Relaxed point defects in Pb4TeBr6 (Cm)

Each is one defect in a periodic cell, named by the atoms that it adds and removes. Nearby atoms may have rearranged, and its site needn't be the most stable one. Unless it was free, the lattice is the bulk crystal's, which may come from another functional.

One Br vacancy (Br29Pb20Te5, charge +1), relaxed in r2SCAN+rVV10:
54
Lattice="-4.9695 0 8.4564 -9.0556 11.2032 0.0121 -9.0556 -11.2032 0.0121" pbc="T T T"
Pb -9.091 -6.723 0.096
Pb -9.005 -2.409 0.122
Pb -18.097 -0.022 0.06
Pb -9 2.389 0.128
Pb -9.09 6.69 0.087
Br -11.558 -4.468 0.838
Br -2.54 -2.276 0.762
Br -2.544 2.283 0.768
Br -11.563 4.446 0.826
Br -15.075 -0.009 1.05
Br -15.214 -4.373 1.152
Br -15.216 4.379 1.158
Br -6.145 -2.341 1.257
Br -6.136 2.353 1.256
Br -17.536 -2.198 2.82
Br -17.538 2.19 2.822
Br -8.453 -4.573 2.865
Br -8.542 -0.005 2.853
Br -8.459 4.575 2.86
Br -4.439 -0.008 3.367
Br -13.468 6.607 3.447
Br -13.47 -6.618 3.451
Br -13.454 -2.17 3.525
Br -13.457 2.147 3.521
Pb -11.569 -8.938 3.8
Pb -11.483 -4.452 3.842
Pb -11.491 4.425 3.832
Pb -11.564 8.914 3.781
Pb -15.969 0.006 4.252
Pb -15.963 -4.364 4.38
Pb -7.032 -2.245 4.409
Pb -11.505 -0.015 4.35
Pb -7.05 2.271 4.398
Pb -15.977 4.375 4.39
Br -9.86 -6.756 5.513
Br -18.989 -0.006 5.47
Br -9.858 6.748 5.515
Br -9.826 -2.289 5.675
Br -9.83 2.276 5.666
Br -16.133 -6.627 6.352
Br -16.115 -2.085 6.421
Br -7.109 0.015 6.385
Br -16.117 2.093 6.424
Br -16.138 6.649 6.352
Te -13.008 -8.957 6.713
Te -13.015 8.93 6.695
Te -12.818 -4.528 6.823
Te -12.814 4.504 6.82
Te -12.741 -0.006 7.072
Pb -19.219 -2.279 7.75
Pb -19.217 2.278 7.77
Pb -9.923 -4.542 8.103
Pb -9.906 4.563 8.101
Pb -9.818 0.008 8.377

One Br vacancy (Br29Pb20Te5, charge -1), relaxed in r2SCAN+rVV10:
54
Lattice="-4.9695 0 8.4564 -9.0556 11.2032 0.0121 -9.0556 -11.2032 0.0121" pbc="T T T"
Pb -9.162 -2.286 0.043
Pb -9.051 -6.708 0.104
Pb -9.162 2.251 0.051
Pb -9.074 6.675 0.109
Pb -4.222 0.01 0.215
Pb -17.307 -0.016 0.381
Br -11.556 -4.572 0.831
Br -11.633 -0.019 0.812
Br -11.566 4.602 0.822
Br -2.458 -2.21 0.888
Br -2.438 2.195 0.9
Br -6.221 -2.221 1.031
Br -6.2 2.239 1.043
Br -6.159 -6.704 1.115
Br -6.166 6.714 1.115
Br -8.48 -4.451 2.788
Br -8.493 0.006 2.751
Br -8.486 4.459 2.786
Br -17.467 -2.312 2.866
Br -17.461 2.317 2.867
Br -13.575 -2.159 3.349
Br -13.581 2.143 3.297
Br -4.415 0 3.366
Br -13.462 -6.774 3.465
Br -13.473 6.776 3.476
Pb -11.497 -4.491 3.797
Pb -11.5 4.485 3.795
Pb -11.455 -0.004 3.938
Pb -11.427 8.914 4.043
Pb -11.4 -8.911 4.062
Pb -15.965 -4.467 4.274
Pb -7.024 -2.207 4.34
Pb -7.024 2.243 4.343
Pb -15.979 4.508 4.273
Pb -15.476 0.018 4.803
Br -9.887 -6.589 5.42
Br -9.923 6.596 5.429
Br -9.93 -2.238 5.497
Br -9.913 2.248 5.485
Br -18.942 0 5.689
Br -16.156 -6.748 6.345
Br -7.113 0.014 6.334
Br -16.157 6.788 6.347
Br -16.286 -2.37 6.402
Br -16.291 2.393 6.418
Te -12.953 -4.488 6.746
Te -13.098 -0.009 6.706
Te -12.967 4.472 6.744
Te -12.948 -8.987 6.804
Te -12.968 8.968 6.798
Pb -10.084 -4.489 7.925
Pb -10.092 4.513 7.906
Pb -19.331 -1.773 8.216
Pb -19.321 1.713 8.271

One Br vacancy (Br29Pb20Te5, charge +2, atomic moments summing to 0.6 μB), relaxed in r2SCAN+rVV10:
54
Lattice="-4.9695 0 8.4564 -9.0556 11.2032 0.0121 -9.0556 -11.2032 0.0121" pbc="T T T"
Pb -9.079 -6.757 0.037
Pb -18.098 -0.041 0.083
Pb -4.758 0.012 0.067
Pb -9.102 6.716 0.126
Pb -9.061 2.447 0.193
Br -11.524 -4.383 0.819
Br -2.546 -2.288 0.766
Br -2.537 2.285 0.763
Br -11.579 4.457 0.817
Br -15.081 -0.013 1.048
Br -15.223 4.348 1.14
Br -15.207 -4.366 1.159
Br -6.157 -2.359 1.254
Br -6.157 2.376 1.284
Br -8.461 -4.598 2.838
Br -17.556 -2.196 2.807
Br -8.625 -0.022 2.829
Br -17.556 2.198 2.803
Br -8.488 4.577 2.854
Br -13.422 -6.6 3.438
Br -4.443 0 3.358
Br -13.479 6.598 3.436
Br -13.444 -2.159 3.544
Br -13.448 2.126 3.512
Pb -11.544 -8.921 3.785
Pb -11.447 -4.431 3.758
Pb -11.51 4.418 3.84
Pb -11.57 8.909 3.809
Pb -15.972 0.027 4.222
Pb -11.501 -0.039 4.349
Pb -16.004 -4.361 4.361
Pb -7.094 -2.26 4.416
Pb -7.107 2.249 4.408
Pb -15.995 4.377 4.382
Br -9.864 -6.762 5.516
Br -18.99 -0.006 5.467
Br -9.865 6.752 5.519
Br -9.854 -2.306 5.678
Br -9.853 2.275 5.688
Br -16.136 -6.631 6.341
Br -16.084 -2.067 6.395
Br -7.138 -0.002 6.401
Br -16.104 2.089 6.429
Br -16.134 6.646 6.358
Te -13.009 -9.007 6.701
Te -13.004 8.914 6.708
Te -12.773 -4.577 6.819
Te -12.819 4.516 6.839
Te -12.704 0.097 7.119
Pb -19.196 -2.272 7.754
Pb -19.185 2.26 7.755
Pb -9.928 4.557 8.114
Pb -9.838 -4.569 8.166
Pb -13.892 -2.401 8.449

One Te vacancy (Br30Pb20Te4, charge +2), relaxed in r2SCAN+rVV10:
54
Lattice="-4.9695 0 8.4564 -9.0556 11.2032 0.0121 -9.0556 -11.2032 0.0121" pbc="T T T"
Pb -9.023 -6.818 0.091
Pb -18.039 -0.019 0.088
Pb -9.026 6.786 0.1
Pb -4.32 0.008 0.162
Pb -9.342 -2.621 0.361
Pb -9.328 2.594 0.358
Br -11.576 -4.441 0.843
Br -2.506 -2.261 0.816
Br -2.495 2.255 0.817
Br -11.56 4.43 0.84
Br -11.515 -0.01 0.891
Br -6.323 -2.13 0.97
Br -6.285 2.163 1
Br -6.133 -6.73 1.122
Br -15.15 0 1.115
Br -6.139 6.743 1.137
Br -8.497 -4.477 2.816
Br -17.519 -2.283 2.848
Br -17.511 2.296 2.838
Br -8.509 4.451 2.822
Br -8.503 0.006 2.86
Br -4.409 -0.008 3.303
Br -13.498 -6.737 3.392
Br -13.51 6.73 3.411
Br -13.454 2.189 3.545
Br -13.471 -2.198 3.578
Pb -11.357 -0.002 3.753
Pb -11.486 -8.919 3.929
Pb -11.524 -4.492 3.943
Pb -11.517 4.474 3.937
Pb -11.49 8.902 3.924
Pb -16.089 0.016 4.155
Pb -6.995 -2.289 4.352
Pb -6.997 2.303 4.361
Pb -15.797 -4.373 4.499
Pb -15.809 4.421 4.488
Br -18.913 0 5.518
Br -9.827 -6.73 5.57
Br -9.931 -2.24 5.586
Br -9.919 2.24 5.605
Br -9.822 6.727 5.57
Br -7.075 -0.005 6.344
Br -16.187 -6.707 6.374
Br -16.046 -2.093 6.375
Br -16.048 2.126 6.368
Br -16.189 6.739 6.373
Te -12.898 -8.991 6.764
Te -13.015 -4.535 6.794
Te -12.999 4.523 6.807
Te -12.9 8.962 6.764
Pb -10.114 -4.378 7.95
Pb -19.076 -2.279 7.918
Pb -19.071 2.285 7.921
Pb -10.095 4.408 7.956

One Te vacancy (Br30Pb20Te4, charge -2), relaxed in r2SCAN+rVV10:
54
Lattice="-4.9695 0 8.4564 -9.0556 11.2032 0.0121 -9.0556 -11.2032 0.0121" pbc="T T T"
Pb -18.117 0.012 0.075
Pb -9.222 -1.965 0.222
Pb -9.266 1.679 0.258
Br -2.519 -2.306 0.724
Br -2.512 2.282 0.732
Br -11.565 -4.421 0.787
Br -11.71 -0.021 0.781
Br -11.645 4.511 0.752
Br -6.137 6.598 0.989
Br -6.198 -6.551 1.055
Br -6.174 -2.102 1.089
Br -15.241 -0.038 1.147
Br -6.159 2.103 1.088
Br -17.595 -2.459 2.707
Br -17.586 2.401 2.748
Br -8.482 -4.448 2.802
Br -8.482 4.498 2.76
Br -8.608 0.005 2.863
Br -13.584 -2.412 3.3
Br -13.563 2.391 3.261
Br -13.438 -6.733 3.447
Br -4.345 -0.007 3.45
Br -13.471 6.722 3.453
Pb -11.552 -4.457 3.925
Pb -11.47 -9.007 4.031
Pb -11.577 4.468 3.959
Pb -11.475 8.964 3.955
Pb -15.883 -4.317 4.136
Pb -7.01 2.353 4.227
Pb -15.998 4.407 4.167
Pb -6.972 -2.237 4.276
Pb -15.158 0.062 4.518
Br -18.964 -0.058 5.535
Br -9.767 2.279 5.513
Br -9.855 -6.665 5.614
Br -9.759 -2.256 5.56
Br -9.875 6.686 5.603
Br -6.968 0.051 6.248
Br -16.057 -6.649 6.254
Br -16.097 -2.193 6.278
Pb -12.57 0.068 6.329
Br -16.165 2.228 6.307
Br -16.039 6.693 6.252
Te -12.841 -4.184 6.823
Te -12.854 4.088 6.804
Te -12.879 8.913 6.828
Te -12.765 -8.926 6.892
Pb -9.876 -4.346 7.922
Pb -9.754 -0.004 7.924
Pb -9.935 4.32 7.883
Pb -19.02 -2.231 7.957
Pb -18.86 2.3 8.249
Pb -14.079 -6.614 8.463
Pb -14.042 6.533 8.465

One Te vacancy (Br30Pb20Te4, charge -1, atomic moments summing to 0.5 μB), loosely relaxed in r2SCAN+rVV10:
54
Lattice="-4.9695 0 8.4564 -9.0556 11.2032 0.0121 -9.0556 -11.2032 0.0121" pbc="T T T"
Pb -9.033 6.549 0.023
Pb -17.963 0.023 0.094
Pb -13.69 2.309 0.072
Br -2.503 -2.154 0.746
Br -11.688 0.029 0.739
Br -11.604 -4.456 0.751
Br -2.526 2.131 0.771
Br -11.621 4.505 0.785
Br -6.163 -2.07 1.022
Br -6.224 2.016 1.016
Br -6.19 -6.494 1.111
Br -6.124 6.615 1.107
Br -15.19 -0.082 1.26
Br -8.508 -4.391 2.742
Br -17.561 -2.429 2.811
Br -8.712 0.002 2.826
Br -17.561 2.375 2.755
Br -8.515 4.497 2.773
Br -13.453 -6.8 3.442
Br -13.598 2.412 3.352
Br -13.534 -2.297 3.534
Br -4.383 -0.005 3.473
Br -13.446 6.769 3.474
Pb -11.517 -4.469 3.815
Pb -11.561 4.46 3.957
Pb -7.107 2.25 4.052
Pb -11.48 8.961 4.075
Pb -11.498 -8.964 4.168
Pb -7.077 -2.192 4.154
Pb -16.001 4.541 4.185
Pb -15.926 -4.466 4.325
Pb -15.978 0.078 4.332
Br -9.851 -6.606 5.532
Pb -12.722 -0.078 5.512
Br -9.833 -2.195 5.591
Br -18.934 -0.052 5.606
Br -9.912 2.179 5.589
Br -9.832 6.664 5.641
Br -6.883 0.059 6.225
Br -16.079 -6.835 6.266
Br -16.128 -2.208 6.301
Br -16.237 2.309 6.312
Br -16.044 6.801 6.263
Te -12.886 -4.309 6.768
Te -12.907 4.227 6.826
Te -12.777 8.905 6.896
Te -12.61 -8.905 7.002
Pb -9.961 -4.318 7.851
Pb -10.012 4.295 7.912
Pb -18.901 -2.304 8.08
Pb -9.143 0.001 8.219
Pb -14.029 -6.599 8.447
Pb -13.99 -1.894 8.421
Pb -14.129 1.622 8.387

One Te vacancy (Br30Pb20Te4, charge -3, atomic moments summing to 0.5 μB), relaxed in r2SCAN+rVV10:
54
Lattice="-4.9695 0 8.4564 -9.0556 11.2032 0.0121 -9.0556 -11.2032 0.0121" pbc="T T T"
Pb -9.109 -6.653 0.02
Pb -9.079 6.611 0.034
Pb -9.045 -11.15 0.063
Pb -9.123 -1.939 0.081
Pb -9.156 1.831 0.074
Br -11.702 0.016 0.692
Br -11.606 -4.62 0.795
Br -2.513 -2.262 0.761
Br -2.521 2.296 0.762
Br -11.665 4.541 0.779
Br -6.14 6.646 0.996
Br -6.196 -6.538 1.089
Br -6.149 -2.164 1.09
Br -6.156 2.175 1.076
Br -15.239 -0.08 1.196
Br -17.587 -2.493 2.749
Br -8.464 -4.428 2.809
Br -17.57 2.392 2.764
Br -8.484 4.529 2.777
Br -8.532 -0.012 2.852
Br -13.547 -2.401 3.325
Br -13.591 2.388 3.305
Br -4.366 0.002 3.439
Br -13.446 -6.742 3.459
Br -13.479 6.721 3.471
Pb -11.507 -4.465 3.875
Pb -11.464 8.954 3.859
Pb -11.454 -8.993 4.032
Pb -11.554 4.462 3.987
Pb -15.797 -4.364 4.157
Pb -7.055 2.299 4.17
Pb -15.971 4.408 4.196
Pb -6.964 -2.229 4.284
Pb -15.083 -0.005 4.62
Br -9.866 -6.653 5.549
Br -18.966 -0.1 5.492
Br -9.795 2.305 5.527
Br -9.747 -2.264 5.572
Br -9.89 6.671 5.585
Br -16.057 -6.679 6.246
Br -16.148 -2.292 6.285
Br -6.999 0.082 6.275
Br -16.215 2.262 6.308
Br -16.066 6.686 6.285
Pb -12.655 -0.034 6.441
Te -12.891 -4.317 6.809
Te -12.898 4.276 6.83
Te -12.927 8.946 6.792
Te -12.693 -8.926 6.922
Pb -9.967 -4.366 7.854
Pb -19.09 -2.185 7.884
Pb -9.883 0 7.865
Pb -9.906 4.387 7.886
Pb -18.77 2.274 8.423

One Pb vacancy (Br30Pb19Te5, charge -2), relaxed in r2SCAN+rVV10:
54
Lattice="-4.9695 0 8.4564 -9.0556 11.2032 0.0121 -9.0556 -11.2032 0.0121" pbc="T T T"
Pb -9.08 -6.738 0.14
Pb -9.082 6.721 0.136
Pb -18.077 -0.008 0.167
Br -11.556 -4.516 0.825
Br -2.556 -2.228 0.813
Br -11.612 0.009 0.837
Br -2.551 2.234 0.814
Br -11.566 4.516 0.823
Br -6.124 -6.739 1.137
Br -15.176 -4.445 1.146
Br -6.179 -2.256 1.185
Br -6.178 2.263 1.186
Br -15.222 0.004 1.252
Br -17.627 -2.405 2.807
Br -17.617 2.388 2.81
Br -8.462 -4.483 2.862
Br -8.49 -0.005 2.873
Br -8.463 4.49 2.857
Br -13.39 -2.323 3.446
Br -13.446 -6.73 3.467
Br -4.447 -0.001 3.456
Br -13.406 2.322 3.466
Br -13.444 6.725 3.477
Pb -11.504 -8.973 3.884
Pb -11.488 -4.509 3.878
Pb -11.606 -0.001 3.939
Pb -11.491 4.502 3.878
Pb -11.505 8.968 3.878
Pb -15.995 -4.233 4.404
Pb -6.99 -2.266 4.373
Pb -7 2.276 4.362
Pb -15.998 4.235 4.397
Br -9.847 -6.764 5.642
Br -9.836 -2.243 5.605
Br -19.014 0.002 5.603
Br -9.834 2.244 5.599
Br -9.844 6.758 5.65
Br -16.087 -2.056 6.28
Br -16.087 2.073 6.288
Br -16.093 -6.68 6.354
Br -7.054 0.014 6.366
Br -16.097 6.688 6.356
Te -12.9 -8.966 6.844
Te -12.851 -4.499 6.818
Te -12.846 4.492 6.824
Te -12.899 8.96 6.842
Te -12.781 0.001 6.876
Pb -9.961 -4.48 8.043
Pb -19.046 -2.118 7.957
Pb -19.043 2.142 7.969
Pb -9.959 4.504 8.049
Pb -9.938 0.008 8.115
Pb -14.141 -2.253 8.454
Pb -14.14 2.242 8.465

One interstitial Br atom (Br31Pb20Te5, charge +1), relaxed in r2SCAN+rVV10:
56
Lattice="-4.9695 0 8.4564 -9.0556 11.2032 0.0121 -9.0556 -11.2032 0.0121" pbc="T T T"
Pb -9.071 -6.748 0.037
Pb -9.032 2.373 0.094
Pb -9.083 6.7 0.112
Pb -8.937 -2.475 0.156
Br -11.504 -0.35 0.189
Br -2.539 -2.32 0.743
Br -2.571 2.273 0.734
Br -11.548 -4.499 0.789
Br -11.503 4.679 0.89
Br -15.278 -0.035 1.013
Br -15.181 -4.32 1.148
Br -15.173 4.28 1.115
Br -6.108 -2.393 1.234
Br -6.169 2.308 1.276
Br -12.278 1.221 1.872
Br -8.463 -4.525 2.796
Br -17.537 -2.216 2.818
Br -17.589 2.165 2.773
Br -8.413 4.567 2.838
Br -8.503 -0.099 2.862
Br -4.429 -0.049 3.339
Br -13.484 -6.63 3.382
Br -13.385 -2.146 3.483
Br -13.514 6.612 3.479
Pb -11.571 -8.95 3.757
Pb -11.479 -4.456 3.817
Pb -11.556 8.879 3.776
Br -13.533 2.437 3.959
Pb -11.379 4.57 3.969
Pb -15.85 -4.461 4.282
Pb -16.041 -0.017 4.26
Pb -16.056 4.428 4.259
Pb -6.874 -2.298 4.414
Pb -7.033 2.23 4.418
Pb -11.294 -0.201 4.473
Br -9.911 -6.77 5.448
Br -18.953 -0.03 5.429
Br -9.837 6.771 5.518
Br -9.822 2.29 5.647
Br -9.766 -2.416 5.695
Br -16.138 -6.633 6.327
Br -16.029 -2.245 6.296
Br -16.109 6.591 6.334
Br -7.19 -0.035 6.353
Br -16.137 2.287 6.358
Te -13.085 -9.008 6.63
Te -13.037 8.933 6.655
Te -12.768 -4.578 6.793
Te -12.719 4.531 6.914
Te -12.771 -0.039 7.089
Pb -19.206 -2.251 7.74
Pb -19.27 2.198 7.667
Pb -9.825 -4.608 8.112
Pb -9.838 4.549 8.22
Pb -9.862 -0.004 8.407
Pb -5.034 -0.057 8.452

One interstitial Br atom (Br31Pb20Te5, charge -1), loosely relaxed in r2SCAN+rVV10:
56
Lattice="-4.9695 0 8.4564 -9.0556 11.2032 0.0121 -9.0556 -11.2032 0.0121" pbc="T T T"
Pb -9.051 -6.708 0.14
Pb -9.116 -2.25 0.053
Pb -9.108 2.238 0.055
Pb -9.034 6.679 0.122
Br -11.553 -4.516 0.796
Br -2.636 -2.505 0.781
Br -11.639 0.004 0.828
Br -2.654 2.535 0.808
Br -11.559 4.524 0.794
Br -6.108 6.592 1.142
Br -6.113 -6.578 1.16
Br -6.209 -2.239 1.158
Br -6.21 2.254 1.15
Br -15.309 -0.005 1.293
Br -19.197 0.014 2.698
Br -8.556 0.003 2.804
Br -8.462 -4.469 2.89
Br -17.475 -2.763 2.907
Br -17.482 2.775 2.944
Br -8.459 4.468 2.885
Br -13.44 -2.324 3.409
Br -13.447 2.311 3.404
Br -13.551 -6.685 3.497
Br -4.524 0.014 3.549
Br -13.526 6.694 3.496
Pb -11.518 -8.88 3.809
Pb -11.443 8.849 3.761
Pb -11.48 -4.5 3.895
Pb -11.599 -0.004 3.89
Pb -11.476 4.486 3.888
Pb -16.621 0.04 4.221
Pb -6.973 2.186 4.241
Pb -6.975 -2.181 4.259
Pb -15.748 -4.572 4.507
Pb -15.737 4.6 4.492
Br -9.897 -2.223 5.516
Br -9.891 2.218 5.517
Br -9.798 -6.651 5.747
Br -9.784 6.643 5.72
Br -18.978 0.021 6.043
Br -16.105 -2.176 6.298
Br -7.166 0.009 6.333
Br -16.102 2.218 6.314
Br -16.077 -6.856 6.362
Br -16.084 6.862 6.366
Te -12.753 -8.86 6.839
Te -12.922 -4.453 6.778
Te -12.845 -0.006 6.829
Te -12.909 4.444 6.767
Te -12.734 8.828 6.79
Pb -9.914 -4.486 7.934
Pb -9.886 4.499 7.937
Pb -10.052 0.01 8.085
Pb -18.957 -2.267 8.159
Pb -4.881 -0.036 8.21
Pb -18.954 2.286 8.174

One interstitial Br atom (Br31Pb20Te5, charge +2, atomic moments summing to 0.6 μB), relaxed in r2SCAN+rVV10:
56
Lattice="-4.9695 0 8.4564 -9.0556 11.2032 0.0121 -9.0556 -11.2032 0.0121" pbc="T T T"
Pb -0.082 -0.063 0.044
Pb -9.089 -6.778 0.07
Pb -9.06 2.429 0.104
Pb -9.096 6.732 0.132
Br -11.473 -0.383 0.184
Br -2.557 -2.317 0.743
Br -2.581 2.259 0.742
Br -11.518 -4.448 0.759
Br -11.512 4.661 0.881
Br -15.273 -0.033 1.016
Br -15.183 4.268 1.124
Br -15.179 -4.299 1.16
Br -6.124 -2.382 1.206
Br -6.197 2.296 1.283
Br -12.239 1.183 1.873
Br -8.468 -4.517 2.778
Br -17.554 -2.2 2.813
Br -17.608 2.172 2.776
Br -8.441 4.556 2.823
Br -8.586 -0.146 2.86
Br -4.432 -0.047 3.325
Br -13.475 -6.625 3.359
Br -13.34 -2.13 3.488
Br -13.518 6.622 3.453
Pb -11.456 -4.435 3.734
Pb -11.574 -8.944 3.765
Pb -11.555 8.886 3.781
Br -13.531 2.412 3.948
Pb -11.399 4.563 3.973
Pb -16.038 0.006 4.247
Pb -15.92 -4.484 4.259
Pb -16.065 4.427 4.26
Pb -6.886 -2.311 4.419
Pb -7.051 2.228 4.448
Pb -11.244 -0.216 4.458
Br -18.943 -0.026 5.438
Br -9.92 -6.758 5.466
Br -9.835 6.774 5.515
Br -9.789 -2.435 5.713
Br -9.841 2.293 5.663
Br -16.147 -6.642 6.337
Br -16.003 -2.245 6.268
Br -16.109 6.596 6.342
Br -7.206 -0.048 6.364
Br -16.14 2.286 6.363
Te -13.086 -9.024 6.648
Te -13.03 8.954 6.661
Te -12.744 -4.681 6.788
Te -12.704 4.574 6.928
Te -12.785 0.03 7.098
Pb -19.19 -2.239 7.743
Pb -19.251 2.198 7.676
Pb -9.755 -4.625 8.172
Pb -9.843 4.55 8.27
Pb -9.817 0.008 8.441
Pb -13.828 -2.47 8.455

One interstitial Pb atom (Br30Pb21Te5, charge +2), loosely relaxed in r2SCAN+rVV10:
56
Lattice="-4.9695 0 8.4564 -9.0556 11.2032 0.0121 -9.0556 -11.2032 0.0121" pbc="T T T"
Pb -13.767 -2.299 0.037
Pb -13.766 2.317 0.026
Pb -9.086 -2.248 0.059
Pb -9.071 2.219 0.069
Pb -9.147 -6.593 0.198
Pb -9.153 6.588 0.189
Br -2.556 2.262 0.672
Br -11.597 -4.551 0.817
Br -2.622 -2.255 0.751
Br -11.61 0.011 0.791
Br -11.597 4.539 0.825
Br -6.191 -2.16 1.109
Br -6.158 2.168 1.109
Br -6.155 -6.549 1.209
Br -6.172 6.555 1.212
Br -15.229 0.002 1.265
Pb -1.538 0.017 2.044
Br -8.509 -4.463 2.83
Br -8.544 0.019 2.785
Br -8.509 4.42 2.825
Br -17.525 -2.297 2.869
Br -17.481 2.307 2.861
Br -13.489 -2.299 3.377
Br -13.495 2.294 3.375
Br -13.478 -6.796 3.5
Br -13.493 6.773 3.506
Br -4.355 0.006 3.623
Pb -11.524 -4.514 3.866
Pb -11.557 -0.009 3.862
Pb -11.506 4.483 3.87
Pb -6.984 -2.192 4.217
Pb -6.95 2.209 4.247
Pb -11.446 -8.774 4.278
Pb -11.489 8.78 4.261
Pb -15.955 -4.558 4.407
Pb -15.856 4.607 4.423
Pb -16.074 0.03 4.49
Br -9.9 -2.218 5.492
Br -9.889 2.223 5.515
Br -9.8 -6.61 5.61
Br -9.814 6.602 5.577
Br -18.9 -0.004 5.653
Br -7.015 -0.007 6.285
Br -16.115 -6.801 6.364
Br -16.212 -2.292 6.389
Br -16.199 2.322 6.397
Br -16.096 6.855 6.354
Te -13.016 -0.011 6.71
Te -12.943 -4.477 6.777
Te -12.957 4.472 6.775
Te -12.626 -8.779 7.004
Te -12.618 8.778 7.012
Pb -10.116 0 7.793
Pb -10.06 -4.409 7.923
Pb -10.065 4.423 7.926
Pb -22.763 -0.001 8.125

One interstitial Pb atom (Br30Pb21Te5, charge +1, atomic moments summing to 0.6 μB), loosely relaxed in r2SCAN+rVV10:
56
Lattice="-4.9695 0 8.4564 -9.0556 11.2032 0.0121 -9.0556 -11.2032 0.0121" pbc="T T T"
Pb -9.123 -2.266 0.077
Pb -9.108 2.234 0.09
Pb -9.123 -6.617 0.213
Pb -9.119 6.605 0.21
Br -11.606 -4.564 0.81
Br -2.632 -2.24 0.849
Br -11.636 0.001 0.809
Br -2.545 2.257 0.764
Br -11.6 4.558 0.829
Br -6.204 -2.168 1.096
Br -6.173 2.161 1.09
Br -6.144 -6.524 1.237
Br -15.312 0.003 1.239
Br -6.151 6.539 1.238
Pb -1.166 0.005 1.926
Br -8.514 -4.417 2.829
Br -8.572 0.021 2.776
Br -8.51 4.392 2.813
Br -17.467 -2.365 2.94
Br -17.441 2.371 2.951
Br -13.513 -2.279 3.401
Br -13.523 2.276 3.4
Br -13.482 -6.849 3.498
Br -13.492 6.811 3.518
Br -4.503 0.004 3.747
Pb -11.547 -4.547 3.86
Pb -11.589 -0.009 3.869
Pb -11.531 4.514 3.876
Pb -11.449 8.924 4.15
Pb -11.433 -8.943 4.166
Pb -6.955 -2.149 4.194
Pb -6.924 2.184 4.2
Pb -15.934 -4.64 4.454
Pb -15.882 4.698 4.46
Pb -15.968 0.041 4.599
Br -9.958 -2.235 5.486
Br -9.954 2.243 5.508
Br -9.777 6.541 5.549
Br -9.772 -6.547 5.573
Br -18.86 0.003 5.795
Br -7.206 0.001 6.283
Br -16.092 -6.893 6.388
Br -16.217 -2.328 6.407
Br -16.203 2.364 6.42
Br -16.078 6.942 6.378
Te -13.079 -0.012 6.718
Te -12.962 -4.468 6.785
Te -12.965 4.461 6.801
Te -12.528 -8.628 6.95
Te -12.543 8.624 6.943
Pb -10.143 -0.009 7.796
Pb -4.638 0.002 7.765
Pb -10.051 -4.432 7.886
Pb -10.038 4.441 7.9
Pb -18.829 -2.27 8.449
Pb -18.806 2.29 8.462

Br in place of one Te atom (Br31Pb20Te4, charge +1), relaxed in r2SCAN+rVV10:
55
Lattice="-4.9695 0 8.4564 -9.0556 11.2032 0.0121 -9.0556 -11.2032 0.0121" pbc="T T T"
Pb -9.038 -6.707 0.084
Pb -9.183 -2.27 0.102
Pb -18.058 -0.015 0.104
Pb -4.392 0.001 0.133
Pb -9.172 2.231 0.1
Pb -9.038 6.671 0.086
Br -11.504 -4.337 0.832
Br -2.507 -2.209 0.83
Br -2.501 2.203 0.831
Br -11.501 4.336 0.827
Br -11.572 -0.006 0.912
Br -6.139 -6.69 1.127
Br -6.251 -2.225 1.094
Br -15.18 0 1.137
Br -6.228 2.235 1.103
Br -6.14 6.704 1.128
Br -8.467 4.496 2.849
Br -8.462 -4.5 2.852
Br -17.518 -2.286 2.854
Br -8.527 0.001 2.872
Br -17.515 2.286 2.851
Br -4.414 -0.005 3.341
Br -13.459 -6.717 3.409
Br -13.47 6.71 3.434
Br -13.508 -2.222 3.525
Br -13.499 2.209 3.5
Pb -11.497 4.448 3.845
Pb -11.5 -4.463 3.853
Pb -11.475 -0.005 3.916
Pb -11.481 -8.926 3.97
Pb -11.487 8.913 3.972
Pb -7.006 -2.273 4.333
Pb -16.019 0.01 4.259
Pb -7.017 2.29 4.335
Pb -15.877 -4.458 4.407
Pb -15.874 4.492 4.414
Br -18.942 0 5.537
Br -9.853 -6.718 5.583
Br -9.905 -2.229 5.584
Br -9.891 2.231 5.583
Br -9.856 6.71 5.583
Br -16.152 -2.175 6.338
Br -7.078 0.004 6.345
Br -16.152 2.188 6.338
Br -16.162 -6.706 6.386
Br -16.166 6.734 6.387
Te -12.889 -8.959 6.803
Te -12.984 -4.475 6.753
Te -12.973 4.448 6.761
Te -12.894 8.936 6.802
Br -13.015 -0.006 6.858
Pb -10.107 -4.393 7.91
Pb -10.094 4.413 7.913
Pb -19.055 -2.276 7.985
Pb -19.051 2.292 7.998

Br in place of one Pb atom (Br31Pb19Te5, charge -1), loosely relaxed in r2SCAN+rVV10:
55
Lattice="-4.9695 0 8.4564 -9.0556 11.2032 0.0121 -9.0556 -11.2032 0.0121" pbc="T T T"
Pb -0.132 -0.019 0.027
Pb -9.094 -6.746 0.124
Pb -9.075 6.68 0.122
Pb -9.03 -2.411 0.328
Pb -9.032 2.335 0.282
Br -11.548 -4.453 0.808
Br -11.516 4.426 0.812
Br -2.503 -2.428 0.873
Br -2.522 2.378 0.864
Br -11.502 0.009 1.002
Br -6.09 -6.731 1.107
Br -15.152 -4.43 1.142
Br -15.234 0.004 1.112
Br -6.261 -2.453 1.327
Br -6.26 2.423 1.356
Br -8.499 -4.827 2.842
Br -17.519 2.266 2.849
Br -17.51 -2.25 2.875
Br -8.387 -0.043 2.855
Br -8.46 4.84 2.873
Br -4.422 -0.026 3.423
Br -13.534 -6.717 3.526
Br -13.445 -2.218 3.512
Br -13.432 2.204 3.517
Br -13.535 6.72 3.586
Pb -11.483 -4.533 3.845
Pb -11.477 4.515 3.822
Pb -11.54 8.938 3.845
Pb -11.56 -8.968 3.851
Pb -11.342 -0.019 3.911
Pb -16.012 0.033 4.163
Pb -6.84 -2.227 4.41
Pb -6.892 2.29 4.366
Pb -15.892 4.418 4.447
Pb -15.877 -4.355 4.506
Br -9.821 -2.473 5.248
Br -9.817 2.445 5.161
Br -18.922 0.011 5.528
Br -9.83 -6.812 5.636
Br -9.804 6.815 5.674
Br -16.149 -6.675 6.389
Br -15.998 -1.992 6.421
Br -7.176 0.014 6.361
Br -16.029 2.086 6.4
Br -16.138 6.672 6.384
Te -12.932 -8.988 6.811
Te -12.917 -4.48 6.82
Te -12.85 4.433 6.836
Te -12.936 8.962 6.81
Te -12.902 -0.058 6.988
Br -10.473 0.024 7.52
Pb -19.078 -2.243 7.905
Pb -19.077 2.258 7.922
Pb -10.034 -4.386 8.01
Pb -10.005 4.426 8.107
